Relaxed point defects in Cu2Si (P-62m)

Each is one defect in a periodic cell, named by the atoms that it adds and removes. Nearby atoms may have rearranged, and its site needn't be the most stable one. Unless it was free, the lattice is the bulk crystal's, which may come from another functional.

One Cu vacancy (Cu53Si27), relaxed in r2SCAN:
80
Lattice="3.4453 -5.9674 7.9083 -6.8906 0 7.9083 -3.4453 -5.9674 -7.9083" pbc="T T T"
Si -3.447 -5.967 -5.27
Cu -2.404 -7.752 -3.965
Cu -2.404 -4.183 -3.965
Cu -5.507 -5.967 -3.949
Si -3.438 -5.967 -2.659
Cu -1.269 -9.723 -2.643
Cu -7.779 -5.967 -2.623
Cu -1.269 -2.212 -2.643
Cu -2.41 -7.724 -1.328
Cu -5.48 -5.967 -1.304
Cu -2.41 -4.211 -1.328
Cu -1.285 -9.72 -0.002
Cu -4.716 -8.159 0.001
Cu -7.778 -5.967 0.015
Si -3.509 -5.967 0.047
Cu -0.93 -5.967 -0.002
Cu -4.716 -3.775 0.001
Cu -1.285 -2.215 -0.002
Si -0.004 0 0.002
Si -3.452 -9.948 1.322
Si -0.011 -7.952 1.311
Si -6.846 -7.882 1.315
Cu -2.445 -7.745 1.318
Cu -2.445 -4.19 1.318
Si -6.846 -4.053 1.315
Si -0.011 -3.983 1.311
Si -3.452 -1.986 1.322
Cu -1.285 -9.718 2.636
Cu -4.715 -8.161 2.632
Cu -7.778 -5.967 2.604
Si -3.509 -5.967 2.591
Cu -0.932 -5.967 2.639
Cu -4.715 -3.774 2.632
Cu -1.285 -2.216 2.636
Si 0.002 -7.955 3.944
Si -6.871 -7.939 3.891
Cu -5.479 -5.967 3.942
Cu 1.391 -5.967 3.949
Si -6.871 -3.996 3.891
Si 0.002 -3.98 3.944
Cu -5.862 -10.15 3.964
Si -3.444 -9.938 3.97
Cu -2.419 -7.727 3.963
Cu -2.419 -4.208 3.963
Si -3.444 -1.997 3.97
Cu -5.862 -1.785 3.964
Cu -1.268 -9.728 5.268
Cu -4.715 -8.172 5.281
Cu -7.764 -5.967 5.252
Si -3.44 -5.967 5.3
Cu -0.89 -5.967 5.279
Cu -4.715 -3.763 5.281
Cu -1.268 -2.206 5.268
Cu -5.86 -10.152 6.593
Si -3.43 -9.964 6.644
Si -6.887 -7.954 6.58
Si 0.003 -7.966 6.589
Cu -2.415 -7.756 6.602
Cu -5.504 -5.967 6.599
Cu 1.386 -5.967 6.599
Cu -2.415 -4.178 6.602
Si -6.887 -3.981 6.58
Si 0.003 -3.969 6.589
Si -3.43 -1.971 6.644
Cu -5.86 -1.783 6.593
Cu -4.713 -8.185 7.921
Si -3.445 -5.967 7.916
Cu -0.9 -5.967 7.918
Cu -4.713 -3.749 7.921
Cu -5.866 -10.152 9.222
Cu -2.426 -7.76 9.237
Cu -5.512 -5.967 9.226
Cu 1.388 -5.967 9.236
Cu -2.426 -4.175 9.237
Cu -5.866 -1.783 9.222
Cu -4.714 -8.182 10.532
Si -3.447 -5.967 10.548
Cu -4.714 -3.752 10.532
Cu -0.901 -5.967 10.553
Si -3.445 -5.967 13.186
